Relaxed structures from a DFT study of interstitial H in amorphous In-Ga oxide (In:Ga = 1:2)

They can include metastable forms and reference structures, such as a clean host or a free molecule. Learned potentials proposed many of the starting structures, and made any amorphous part.

A periodic cell (Ga48HIn24O108, charge +1), relaxed in r2SCAN:
181
Lattice="13.0972 0 0 0 13.0972 0 0 0 13.0972" pbc="T T T"
O 10.591 9.408 0.027
O 0.788 6.027 0.179
O 3.131 8.999 0.326
Ga 10.232 11.188 0.349
O 8.35 10.874 0.439
Ga 13.055 1.878 0.529
O 0.644 10.486 0.559
O 11.16 12.765 0.657
In 4.498 0.175 0.831
Ga 2.735 3.404 0.815
O 3.516 5.463 0.875
Ga 8.416 6.067 0.986
O 5.749 11.565 0.953
O 6.678 5.768 1.148
O 12.674 8.147 1.24
O 6.27 1.46 1.302
Ga 11.101 4.211 1.353
O 0.673 0.509 1.475
O 3.174 1.669 1.455
O 11.549 2.447 1.512
O 9.052 7.782 1.644
O 9.343 4.632 1.765
In 10.028 1.039 1.914
Ga 0.079 6.516 1.928
In 12.84 11.803 2.022
In 1.793 9.155 2.064
Ga 7.034 10.854 2.052
In 10.951 8.693 2.324
O 10.942 10.814 2.302
O 12.501 4.861 2.436
O 6.78 9.055 2.414
O 3.238 12.248 2.351
Ga 2.118 0.605 2.623
O 2.38 3.988 2.611
Ga 3.044 5.745 2.64
O 1.735 7.06 2.584
Ga 6.728 2.065 2.927
O 3.57 9.441 3.172
O 8.24 11.831 3.248
O 8.503 1.564 3.264
Ga 8.188 8.209 3.336
O 6.749 3.819 3.399
O 0.642 10.277 3.372
Ga 8.44 4.602 3.45
O 11.774 7.165 3.475
O 10.908 0.118 3.609
O 4.501 6.288 3.609
In 5.168 8.287 3.742
Ga 3.925 11.17 3.66
O 8.393 6.367 3.818
O 5.746 11.175 3.755
Ga 10.041 11.464 3.863
O 0.474 12.815 3.906
O 9.605 9.332 4.008
O 5.87 0.945 4.152
O 0.286 2.624 4.239
Ga 12.981 4.418 4.175
O 2.624 1.281 4.26
Ga 2.237 3.141 4.323
Ga 6.872 12.419 4.417
Ga 12.384 1.052 4.646
O 9.606 3.824 4.572
In 5.414 4.783 4.839
Ga 1.087 11.328 4.833
Ga 9.187 2.037 4.917
O 4.049 3.248 4.892
O 1.582 4.869 4.898
O 6.998 8.067 4.853
Ga 4.271 1.417 5.059
Ga 11.248 6.808 5.176
O 2.927 11.537 5.211
O 10.934 1.976 5.521
O 11.901 5.09 5.502
Ga 7.964 6.6 5.736
O 10.613 11.366 5.681
O 4.857 9.083 5.778
O 7.16 4.969 5.944
O 9.676 7.158 6.088
O 2.073 7.927 6.05
Ga 10.826 3.736 6.216
O 11.961 8.207 6.198
In 10.02 9.334 6.215
O 7.258 12.576 6.153
O 8.042 2.012 6.327
O 12.843 0.427 6.428
O 4.509 5.866 6.399
O 0.589 10.562 6.421
O 4.548 0.332 6.545
In 2.476 5.865 6.503
Ga 6.562 9.051 6.488
O 8.073 10.106 6.516
Ga 0.522 8.74 6.568
Ga 6.442 1.016 6.919
Ga 3.516 8.764 6.934
O 2.31 2.354 7.024
O 5.761 2.744 7.019
Ga 3.369 12.04 7.001
Ga 11.371 12.482 6.977
Ga 7.566 3.644 7.309
O 9.44 4.344 7.279
O 7.181 7.49 7.337
Ga 1.098 1.139 7.578
Ga 7.454 11.45 7.699
O 11.931 3.295 7.793
O 10.398 0.673 7.926
O 3.393 10.361 7.903
O 1.903 12.621 7.942
In 3.999 2.787 8.135
O 1.469 5.186 8.192
O 6.196 10.124 8.228
In 5.548 6.224 8.251
O 3.623 7.533 8.318
O 10.079 9.122 8.327
O 11.673 5.924 8.399
O 6.64 0.012 8.5
O 0.64 8.716 8.492
O 11.886 11.552 8.474
In 0.746 10.953 8.63
Ga 12.904 4.602 8.68
O 7.241 5.003 8.718
Ga 9.874 5.343 8.703
Ga 11.554 1.788 8.793
O 7.893 2.602 8.977
O 4.239 4.724 8.958
In 8.196 8.293 9.123
O 8.73 11.716 9.063
In 8.662 0.749 9.161
O 0.198 1.426 9.23
In 11.65 7.858 9.186
Ga 4.813 10.518 9.42
O 4.108 12.284 9.548
O 4.863 1.846 9.749
Ga 2.611 4.919 9.729
O 9.632 6.871 9.714
O 6.451 7.414 9.795
In 2.267 8.126 9.797
In 10.454 10.716 9.787
Ga 5.655 0.166 10.216
O 2.433 3.155 10.175
Ga 7.695 3.977 10.175
O 10.37 1.785 10.337
O 9.613 4.38 10.37
H 10.137 2.739 10.538
O 13.001 4.038 10.479
O 11.935 9.477 10.477
O 4.127 9.2 10.611
O 1.518 11.116 10.56
O 1.903 6.233 10.739
O 8.691 9.556 10.814
Ga 2.75 12.455 10.805
Ga 0.843 2.277 10.896
O 5.925 11.261 10.917
O 7.511 0.429 10.981
Ga 3.803 2.167 11.237
O 11.913 6.758 11.202
Ga 5.468 7.899 11.175
O 2.269 1.006 11.36
Ga 10.212 5.86 11.436
In 7.923 11.469 11.362
O 10.09 12.038 11.532
O 1.342 8.599 11.635
O 4.493 6.486 11.712
O 6.936 3.722 11.811
O 12.451 1.393 11.948
Ga 12.971 5.256 11.904
O 5.085 0.824 12.012
Ga 10.705 0.699 12.063
In 12.406 8.631 12.311
Ga 1.903 10.278 12.324
O 8.861 6.629 12.382
O 3.279 11.61 12.434
O 6.365 8.782 12.511
In 7.156 1.764 12.561
O 4.06 3.406 12.566
O 11.284 4.841 12.748
In 2.629 6.942 12.698
In 4.884 10.254 12.696
In 8.504 8.715 12.787
O 1.109 3.152 12.933
In 5.403 4.992 12.894
O 9.239 1.42 13.072

A periodic cell (Ga48HIn24O108, charge +1), relaxed in HSE06:
181
Lattice="13.0972 0 0 0 13.0972 0 0 0 13.0972" pbc="T T T"
O 10.584 9.425 0.018
O 0.801 6.012 0.159
O 3.133 8.977 0.308
Ga 10.223 11.193 0.344
O 8.346 10.881 0.432
Ga 13.051 1.854 0.537
O 0.662 10.456 0.573
O 11.152 12.759 0.665
In 4.53 0.185 0.845
Ga 2.739 3.386 0.814
O 3.524 5.479 0.856
Ga 8.42 6.086 0.993
O 5.743 11.556 0.954
O 6.694 5.734 1.124
O 12.606 8.101 1.2
O 6.286 1.464 1.3
O 3.179 1.654 1.449
Ga 11.101 4.216 1.354
O 0.665 0.492 1.498
O 11.546 2.451 1.504
O 9.044 7.802 1.646
O 9.354 4.658 1.775
In 10.04 1.041 1.918
Ga 0.087 6.516 1.902
In 12.859 11.775 2.024
In 1.841 9.156 2.057
Ga 7.025 10.858 2.065
In 10.944 8.691 2.325
O 10.965 10.811 2.318
O 12.491 4.881 2.442
O 6.779 9.063 2.437
O 3.26 12.253 2.35
Ga 2.132 0.597 2.614
O 2.406 4.002 2.597
Ga 3.061 5.762 2.61
O 1.74 7.069 2.552
Ga 6.737 2.07 2.928
O 3.605 9.439 3.16
O 8.515 1.584 3.253
Ga 8.191 8.22 3.346
O 8.24 11.833 3.255
O 6.744 3.82 3.402
Ga 8.429 4.61 3.446
O 0.692 10.277 3.352
O 11.787 7.197 3.488
O 10.885 0.132 3.626
O 4.504 6.294 3.604
Ga 3.935 11.169 3.655
O 5.75 11.199 3.75
O 8.355 6.373 3.806
In 5.182 8.281 3.756
Ga 10.047 11.468 3.865
O 0.45 12.797 3.927
O 9.605 9.341 4.006
O 5.877 0.955 4.152
O 2.631 1.292 4.242
O 0.287 2.626 4.223
Ga 12.976 4.416 4.176
Ga 2.244 3.148 4.294
Ga 6.877 12.43 4.421
O 9.586 3.84 4.579
Ga 12.384 1.056 4.656
In 5.402 4.788 4.837
Ga 1.092 11.317 4.829
Ga 9.19 2.05 4.911
O 4.048 3.25 4.889
O 1.576 4.856 4.899
O 7.003 8.077 4.864
Ga 4.272 1.423 5.061
Ga 11.259 6.825 5.177
O 2.929 11.53 5.196
O 10.936 2.006 5.515
O 11.89 5.095 5.491
Ga 7.958 6.603 5.733
O 10.613 11.361 5.687
O 4.863 9.064 5.784
O 7.138 4.98 5.942
O 9.67 7.177 6.05
O 2.065 7.91 6.085
Ga 10.808 3.756 6.216
O 11.958 8.205 6.228
In 10.01 9.335 6.216
O 7.26 12.575 6.157
O 8.035 2.02 6.31
O 12.827 0.449 6.449
O 4.489 5.862 6.397
O 0.598 10.553 6.415
O 4.552 0.314 6.523
In 2.466 5.849 6.498
Ga 6.566 9.049 6.501
O 8.073 10.104 6.531
Ga 0.52 8.739 6.588
Ga 6.448 1.009 6.92
Ga 3.521 8.756 6.938
O 5.758 2.725 7.024
Ga 3.367 12.033 6.983
Ga 11.369 12.478 6.984
O 2.336 2.328 7.065
Ga 7.558 3.646 7.299
O 9.424 4.379 7.273
O 7.183 7.487 7.341
Ga 1.105 1.129 7.594
Ga 7.455 11.451 7.705
O 11.888 3.319 7.82
O 10.399 0.663 7.938
O 3.413 10.365 7.887
O 1.897 12.602 7.925
In 4.018 2.782 8.151
O 1.462 5.169 8.182
In 5.536 6.221 8.248
O 6.194 10.135 8.225
O 3.638 7.548 8.331
O 10.065 9.116 8.328
O 11.678 5.932 8.421
O 6.645 0.016 8.505
O 0.647 8.737 8.506
O 11.884 11.539 8.475
In 0.741 10.958 8.63
Ga 12.901 4.601 8.691
O 7.191 4.972 8.716
Ga 9.891 5.33 8.713
Ga 11.55 1.788 8.791
O 4.218 4.722 8.935
O 7.923 2.599 8.961
In 8.195 8.279 9.129
O 8.731 11.722 9.067
In 8.661 0.746 9.168
O 0.196 1.451 9.23
In 11.627 7.86 9.186
Ga 4.814 10.523 9.416
O 4.107 12.279 9.564
Ga 2.601 4.915 9.719
O 9.623 6.863 9.708
O 4.858 1.842 9.765
O 6.445 7.418 9.783
In 2.274 8.139 9.793
In 10.445 10.713 9.782
Ga 5.653 0.162 10.225
O 2.436 3.169 10.217
Ga 7.688 3.961 10.162
O 10.373 1.78 10.34
O 9.599 4.387 10.372
H 10.134 2.725 10.54
O 13.016 4.053 10.49
O 11.901 9.46 10.476
O 4.135 9.204 10.606
O 1.508 11.118 10.555
O 1.938 6.258 10.714
O 8.679 9.56 10.808
Ga 2.75 12.443 10.816
Ga 0.85 2.28 10.912
O 5.934 11.266 10.916
O 7.511 0.428 10.986
O 11.893 6.758 11.204
Ga 5.473 7.902 11.169
O 2.273 1 11.35
Ga 3.803 2.161 11.252
Ga 10.194 5.865 11.439
In 7.924 11.469 11.356
O 10.088 12.038 11.53
O 1.328 8.599 11.623
O 4.515 6.486 11.718
O 6.933 3.698 11.796
Ga 12.941 5.269 11.904
O 5.085 0.816 12.023
O 12.448 1.384 11.955
Ga 10.702 0.693 12.07
In 12.392 8.629 12.299
Ga 1.9 10.259 12.318
O 8.869 6.654 12.395
O 3.273 11.579 12.427
O 6.368 8.793 12.5
In 7.169 1.761 12.563
O 4.075 3.395 12.586
O 11.271 4.845 12.749
In 2.637 6.934 12.675
In 4.891 10.259 12.686
In 8.507 8.732 12.783
In 5.404 4.988 12.886
O 1.116 3.113 12.95
O 9.242 1.41 13.081

A periodic cell (Ga48HIn24O108, charge +1), relaxed in r2SCAN:
181
Lattice="13.0972 0 0 0 13.0972 0 0 0 13.0972" pbc="T T T"
O 1.048 3.322 0.027
O 10.609 9.373 0.039
O 0.741 6.136 0.167
O 3.145 8.975 0.322
Ga 10.268 11.179 0.321
Ga 13.055 1.877 0.546
O 8.376 10.846 0.452
O 0.706 10.516 0.59
O 11.224 12.766 0.623
In 4.488 0.173 0.832
Ga 2.786 3.461 0.905
O 3.477 5.444 0.88
O 5.767 11.571 0.928
Ga 8.418 6.056 0.984
O 6.692 5.716 1.143
O 6.259 1.455 1.306
O 12.722 8.203 1.282
O 3.164 1.698 1.446
O 0.718 0.524 1.452
Ga 11.117 4.182 1.52
O 11.571 2.419 1.582
O 9.051 7.766 1.623
O 9.355 4.637 1.794
In 10.049 0.987 1.899
Ga 0.065 6.548 1.985
Ga 7.072 10.857 2.003
In 12.864 11.821 2.007
In 1.772 9.169 2.062
In 10.945 8.718 2.296
O 10.951 10.834 2.283
O 6.785 9.066 2.373
O 3.261 12.289 2.361
O 12.57 4.85 2.506
Ga 2.127 0.636 2.65
O 1.728 7.074 2.634
O 2.472 4.01 2.722
Ga 3.051 5.787 2.66
Ga 6.752 2.06 2.923
O 8.535 1.587 3.236
O 3.554 9.47 3.153
O 8.249 11.838 3.235
Ga 8.19 8.22 3.303
O 6.724 3.814 3.392
O 11.712 7.134 3.421
O 0.623 10.293 3.391
Ga 8.404 4.606 3.459
O 4.567 6.333 3.515
O 10.919 0.108 3.625
In 5.172 8.336 3.698
Ga 3.923 11.19 3.665
O 5.745 11.168 3.746
O 8.317 6.375 3.803
Ga 10.047 11.445 3.853
O 0.523 12.851 3.873
O 9.604 9.345 3.991
O 5.905 0.943 4.16
O 2.692 1.309 4.266
O 0.339 2.627 4.277
Ga 13.039 4.42 4.268
Ga 2.277 3.154 4.44
Ga 6.875 12.408 4.397
Ga 12.395 1.066 4.62
O 9.596 3.86 4.572
In 5.4 4.845 4.805
O 7.007 8.134 4.811
Ga 1.074 11.351 4.841
Ga 9.219 2.055 4.893
O 4.086 3.272 5.024
O 1.614 4.865 5.025
Ga 4.327 1.43 5.076
Ga 11.236 6.794 5.145
O 2.918 11.553 5.21
O 10.975 2.043 5.479
O 11.894 5.097 5.54
Ga 7.94 6.61 5.724
O 4.849 9.19 5.736
O 10.603 11.338 5.672
O 7.129 4.973 5.943
O 9.663 7.176 6.041
O 2.092 7.904 6.073
O 11.993 8.197 6.123
O 7.26 12.505 6.147
In 10.093 9.316 6.226
O 8.027 2.01 6.261
Ga 10.792 3.758 6.252
O 4.548 6.083 6.282
O 12.836 0.368 6.36
Ga 6.547 9.062 6.406
O 0.593 10.555 6.428
O 4.563 0.329 6.561
Ga 0.546 8.728 6.55
In 2.548 5.836 6.656
O 8.131 9.99 6.728
Ga 6.494 0.992 6.915
Ga 3.54 8.761 6.904
O 2.26 2.341 6.984
Ga 3.377 12.034 6.998
Ga 11.333 12.491 6.959
O 5.779 2.695 7.053
O 9.367 4.405 7.248
Ga 7.529 3.627 7.304
O 7.101 7.492 7.268
Ga 1.058 1.101 7.502
Ga 7.455 11.477 7.731
O 10.334 0.711 7.772
O 11.789 3.34 7.91
O 3.444 10.36 7.9
O 1.903 12.616 7.93
In 3.975 2.705 8.087
O 1.285 5.256 8.236
In 5.534 6.233 8.21
O 3.637 7.548 8.308
O 6.233 10.105 8.293
O 10.184 9.099 8.362
O 6.661 0.009 8.509
O 11.54 6.004 8.499
O 0.642 8.714 8.489
O 11.87 11.596 8.476
O 3.971 4.765 8.58
In 0.72 10.966 8.636
Ga 9.798 5.369 8.692
Ga 11.435 1.755 8.84
Ga 12.757 4.647 8.793
O 7.077 4.897 8.767
O 7.975 2.579 8.939
In 8.045 8.667 8.912
O 0.136 1.384 9.129
O 8.744 11.681 9.081
In 8.719 0.718 9.222
In 11.75 7.936 9.248
Ga 4.805 10.52 9.444
O 9.085 6.893 9.487
O 4.12 12.299 9.552
Ga 2.499 4.878 9.666
O 6.478 7.458 9.742
O 4.856 1.876 9.754
In 2.295 8.134 9.796
In 10.488 10.728 9.831
H 8.292 6.562 9.947
O 2.41 3.118 10.143
Ga 5.657 0.184 10.225
Ga 7.734 3.889 10.182
O 10.382 1.447 10.32
O 9.579 4.515 10.367
O 12.031 9.57 10.532
O 1.553 11.101 10.543
O 13.032 3.999 10.554
O 4.138 9.183 10.62
Ga 0.804 2.143 10.726
O 2.027 6.243 10.728
O 8.687 9.559 10.785
Ga 2.775 12.44 10.823
O 5.917 11.242 10.934
O 7.473 0.405 11.004
Ga 3.781 2.161 11.245
O 11.705 6.854 11.157
Ga 5.51 7.886 11.155
O 2.237 0.994 11.348
In 7.91 11.452 11.409
Ga 10.345 5.689 11.606
O 1.344 8.585 11.631
O 10.071 11.962 11.592
O 4.561 6.473 11.736
O 6.948 3.671 11.815
O 12.511 1.448 11.945
Ga 10.715 0.702 11.99
O 5.037 0.825 12.01
Ga 0.089 4.782 12.247
In 12.408 8.519 12.317
Ga 1.9 10.263 12.316
O 8.919 6.558 12.371
O 3.287 11.592 12.441
O 6.406 8.77 12.495
In 7.195 1.736 12.59
O 4.015 3.427 12.55
In 2.654 6.942 12.676
In 8.551 8.674 12.733
In 4.891 10.222 12.71
O 11.39 4.747 12.875
In 5.418 4.955 12.886
O 9.252 1.366 13.087

A periodic cell (Ga48HIn24O108, charge +1), relaxed in HSE06:
181
Lattice="13.0972 0 0 0 13.0972 0 0 0 13.0972" pbc="T T T"
O 1.044 3.311 0.049
O 10.597 9.389 0.034
O 0.758 6.118 0.16
O 3.143 8.955 0.307
Ga 10.257 11.187 0.316
O 8.368 10.855 0.443
Ga 13.052 1.864 0.553
O 0.725 10.502 0.601
O 11.214 12.762 0.628
In 4.518 0.192 0.85
Ga 2.791 3.459 0.904
O 3.487 5.452 0.87
O 5.753 11.562 0.943
Ga 8.415 6.074 0.994
O 6.699 5.689 1.123
O 12.681 8.178 1.247
O 6.277 1.463 1.303
O 3.162 1.694 1.443
O 0.704 0.516 1.473
Ga 11.111 4.192 1.509
O 11.562 2.429 1.566
O 9.044 7.785 1.626
O 9.36 4.662 1.803
In 10.059 0.993 1.901
Ga 0.071 6.554 1.965
Ga 7.07 10.859 2.008
In 12.876 11.801 2.005
In 1.803 9.169 2.052
In 10.94 8.72 2.288
O 10.968 10.832 2.293
O 6.788 9.074 2.39
O 3.284 12.302 2.361
O 12.55 4.872 2.504
Ga 2.133 0.63 2.642
Ga 3.068 5.804 2.639
O 1.733 7.084 2.608
O 2.48 4.03 2.706
Ga 6.761 2.062 2.926
O 3.582 9.469 3.133
O 8.546 1.599 3.23
O 8.245 11.835 3.243
Ga 8.196 8.231 3.312
O 6.726 3.812 3.399
O 11.726 7.165 3.425
O 0.66 10.29 3.371
Ga 8.397 4.615 3.46
O 4.557 6.34 3.548
O 10.904 0.118 3.631
In 5.186 8.336 3.701
Ga 3.93 11.187 3.654
O 8.287 6.381 3.795
O 5.746 11.174 3.757
Ga 10.051 11.448 3.854
O 0.504 12.832 3.883
O 9.608 9.353 3.989
O 5.907 0.943 4.153
O 2.684 1.313 4.256
O 0.334 2.626 4.252
Ga 13.023 4.413 4.254
Ga 2.282 3.16 4.399
Ga 6.874 12.411 4.404
Ga 12.396 1.066 4.624
O 9.581 3.87 4.578
In 5.392 4.833 4.816
O 7.013 8.148 4.818
Ga 1.081 11.338 4.831
Ga 9.218 2.068 4.891
O 4.087 3.259 4.983
O 1.594 4.848 5.014
Ga 4.321 1.426 5.073
Ga 11.239 6.809 5.137
O 2.92 11.54 5.195
O 10.974 2.062 5.471
O 11.884 5.103 5.521
Ga 7.931 6.616 5.723
O 4.847 9.143 5.743
O 10.599 11.338 5.678
O 7.119 4.981 5.941
O 9.656 7.191 6.011
O 2.073 7.906 6.09
O 11.983 8.201 6.138
In 10.083 9.319 6.228
O 7.265 12.502 6.152
O 8.022 2.013 6.254
Ga 10.791 3.768 6.252
O 4.499 5.978 6.333
O 12.83 0.395 6.374
Ga 6.544 9.056 6.418
O 0.597 10.556 6.42
O 4.575 0.303 6.531
In 2.493 5.848 6.623
Ga 0.53 8.739 6.564
O 8.129 9.979 6.75
Ga 6.496 0.986 6.916
Ga 3.532 8.758 6.914
O 2.305 2.319 7.033
O 5.777 2.684 7.05
Ga 3.377 12.027 6.978
Ga 11.336 12.495 6.96
Ga 7.532 3.629 7.299
O 9.373 4.411 7.251
O 7.08 7.483 7.268
Ga 1.076 1.097 7.514
Ga 7.457 11.479 7.738
O 10.341 0.71 7.781
O 11.781 3.358 7.925
O 3.466 10.365 7.885
O 1.901 12.597 7.911
In 4.007 2.73 8.115
O 1.321 5.218 8.236
In 5.523 6.218 8.224
O 3.625 7.548 8.308
O 6.239 10.11 8.298
O 10.177 9.097 8.365
O 6.665 0.011 8.513
O 11.564 6.011 8.519
O 0.639 8.728 8.497
O 11.868 11.587 8.469
In 0.713 10.976 8.637
O 4.051 4.737 8.721
Ga 9.827 5.361 8.695
Ga 11.437 1.762 8.838
Ga 12.778 4.647 8.804
O 7.076 4.888 8.763
O 7.983 2.578 8.934
In 8.039 8.662 8.912
O 0.139 1.398 9.128
O 8.748 11.697 9.082
In 8.722 0.725 9.229
In 11.74 7.95 9.249
O 9.052 6.871 9.443
Ga 4.811 10.521 9.445
O 4.123 12.288 9.568
Ga 2.523 4.878 9.691
O 6.471 7.459 9.737
O 4.84 1.856 9.77
H 8.231 6.528 9.834
In 2.295 8.141 9.795
In 10.481 10.734 9.824
Ga 5.653 0.179 10.235
O 2.398 3.132 10.205
Ga 7.738 3.888 10.173
O 10.387 1.442 10.318
O 9.577 4.529 10.371
O 12.01 9.578 10.528
O 1.547 11.102 10.533
O 13.034 4.006 10.564
O 4.143 9.18 10.609
Ga 0.807 2.136 10.732
O 2.043 6.263 10.718
O 8.677 9.567 10.776
Ga 2.778 12.427 10.832
O 5.926 11.243 10.939
O 7.47 0.406 11.01
O 11.665 6.888 11.149
Ga 5.512 7.889 11.153
O 2.237 0.981 11.341
Ga 3.776 2.153 11.261
In 7.913 11.456 11.399
Ga 10.334 5.705 11.608
O 1.329 8.587 11.62
O 10.068 11.965 11.588
O 6.952 3.656 11.803
O 4.574 6.48 11.75
Ga 10.711 0.703 11.991
O 5.031 0.813 12.022
O 12.512 1.445 11.951
Ga 0.089 4.758 12.265
In 12.39 8.53 12.302
Ga 1.897 10.248 12.308
O 8.925 6.579 12.389
O 3.282 11.558 12.431
O 6.406 8.78 12.487
In 7.21 1.739 12.59
O 4.031 3.416 12.569
In 2.657 6.938 12.665
In 8.552 8.685 12.723
In 4.896 10.228 12.706
O 11.388 4.762 12.87
In 5.421 4.952 12.873
O 9.256 1.363 13.093

A periodic cell (Ga48HIn24O108, charge +1), relaxed in r2SCAN:
181
Lattice="13.0972 0 0 0 13.0972 0 0 0 13.0972" pbc="T T T"
O 10.615 9.396 0.025
O 1.02 5.936 0.151
O 3.158 9.078 0.321
Ga 10.227 11.184 0.337
O 8.347 10.847 0.445
Ga 12.988 1.74 0.503
O 0.602 10.426 0.507
O 11.168 12.759 0.65
Ga 2.6 3.229 0.813
In 4.496 0.167 0.891
Ga 8.542 6.052 0.944
O 3.882 5.999 0.969
O 5.766 11.583 0.984
O 6.878 5.495 1.14
O 12.707 8.053 1.201
O 6.229 1.525 1.312
O 0.698 0.423 1.449
Ga 11.201 4.187 1.372
O 3.118 1.6 1.517
O 11.555 2.407 1.518
O 9.065 7.767 1.649
O 9.47 4.66 1.816
Ga 0.205 6.436 1.819
In 10.03 1.003 1.896
Ga 7.081 10.848 2.038
In 12.804 11.763 1.979
In 1.807 9.124 2.071
In 10.991 8.654 2.3
O 10.917 10.779 2.288
O 2.435 4.104 2.438
O 12.606 4.837 2.418
O 6.799 9.052 2.396
O 3.24 12.193 2.38
Ga 3.164 5.838 2.618
O 1.752 7.056 2.633
Ga 2.078 0.5 2.722
Ga 6.702 2.067 2.97
O 8.536 1.657 3.208
O 3.574 9.407 3.177
Ga 8.205 8.215 3.333
O 0.571 10.223 3.332
O 8.216 11.849 3.263
Ga 8.453 4.615 3.401
O 11.671 7.086 3.438
O 6.787 3.805 3.511
O 10.93 0.082 3.587
Ga 3.916 11.134 3.707
O 4.506 6.327 3.789
O 8.213 6.356 3.839
In 5.213 8.32 3.753
O 5.734 11.099 3.836
Ga 10.023 11.441 3.856
O 0.511 12.778 3.878
O 9.609 9.346 4.016
O 0.331 2.583 4.085
Ga 2.303 3.119 4.103
O 5.877 0.917 4.168
Ga 13.014 4.378 4.152
O 2.662 1.264 4.306
O 4.104 3.261 4.536
Ga 6.824 12.396 4.458
Ga 12.403 1.039 4.574
O 9.475 3.95 4.74
O 1.623 4.797 4.813
Ga 1.001 11.248 4.819
Ga 9.191 2.11 4.865
In 5.432 4.746 4.901
O 7.046 8.18 4.882
Ga 4.305 1.507 5.211
Ga 11.238 6.774 5.154
O 2.826 11.365 5.211
O 10.973 2.072 5.359
O 11.955 5.069 5.483
Ga 7.948 6.63 5.741
O 10.579 11.389 5.681
O 4.854 9.02 5.816
O 9.672 7.148 6.069
O 2.063 7.905 6.085
O 11.973 8.188 6.128
O 7.932 2.051 6.202
Ga 10.922 3.726 6.248
O 7.074 5.029 6.214
In 10.073 9.336 6.198
O 7.342 12.566 6.178
O 4.574 0.035 6.414
O 12.784 0.425 6.362
In 2.426 5.833 6.4
O 0.49 10.545 6.431
O 4.429 5.59 6.546
Ga 6.56 9.104 6.521
Ga 0.504 8.727 6.586
O 5.317 2.453 6.726
O 8.139 10.04 6.723
Ga 6.389 0.95 6.914
O 2.269 2.229 6.974
Ga 3.499 8.766 6.954
Ga 3.277 11.969 6.953
Ga 11.26 12.583 6.96
Ga 7.852 3.643 7.177
O 7.163 7.495 7.321
O 9.559 4.344 7.368
Ga 0.996 1.085 7.557
O 10.29 0.869 7.749
O 11.991 3.295 7.827
Ga 7.473 11.485 7.755
O 1.839 12.581 7.934
O 3.334 10.336 7.954
In 3.817 2.714 8.178
O 1.681 5.041 8.183
In 5.548 6.311 8.202
O 6.123 10.224 8.189
O 3.689 7.521 8.325
O 10.219 9.177 8.315
O 11.904 5.968 8.36
O 6.613 0.04 8.534
O 0.662 8.731 8.5
O 11.836 11.735 8.5
O 7.48 2.65 8.717
Ga 13.053 4.574 8.696
In 0.645 10.966 8.673
Ga 10.162 5.264 8.814
Ga 11.456 1.812 8.898
In 8.322 8.347 9.031
O 7.156 5.095 9.095
O 8.731 11.805 9.112
In 8.61 0.895 9.158
O 0.156 1.441 9.223
O 4.572 4.576 9.161
In 11.708 7.869 9.232
Ga 4.778 10.59 9.409
O 9.694 6.879 9.616
O 4.095 12.387 9.579
O 6.541 7.536 9.739
O 5.025 2.032 9.822
Ga 2.806 4.92 9.764
H 7.476 5.722 9.762
In 2.317 8.175 9.776
In 10.471 10.774 9.793
Ga 6.304 3.56 9.875
O 2.552 3.118 10.073
Ga 5.66 0.169 10.294
O 10.274 1.49 10.278
O 10.204 4.377 10.372
O 0.105 4.062 10.5
O 12.008 9.567 10.459
O 4.162 9.238 10.604
O 1.527 11.13 10.572
O 2.041 6.258 10.679
O 8.711 9.574 10.775
Ga 2.732 12.483 10.838
Ga 0.795 2.253 10.897
O 5.924 11.311 10.929
O 7.455 0.506 11.003
Ga 5.536 7.945 11.129
O 12.029 6.817 11.215
Ga 3.784 2.208 11.332
In 7.94 11.501 11.326
O 2.248 1.049 11.355
Ga 10.35 5.815 11.458
O 4.599 6.466 11.572
O 1.407 8.596 11.62
O 10.053 11.978 11.594
O 6.594 3.636 11.695
Ga 10.623 0.726 11.945
O 12.411 1.343 11.903
Ga 13.069 5.292 11.899
O 4.983 0.865 12.037
In 12.461 8.714 12.311
Ga 1.936 10.288 12.329
O 8.973 6.636 12.35
O 3.29 11.644 12.449
O 6.392 8.793 12.51
In 7.197 1.844 12.606
O 3.865 3.566 12.604
In 2.761 7.015 12.641
In 8.547 8.713 12.747
In 4.909 10.275 12.716
O 1.029 3.042 12.922
In 5.409 5.047 12.935
O 11.446 4.968 12.859
O 9.214 1.4 13.086
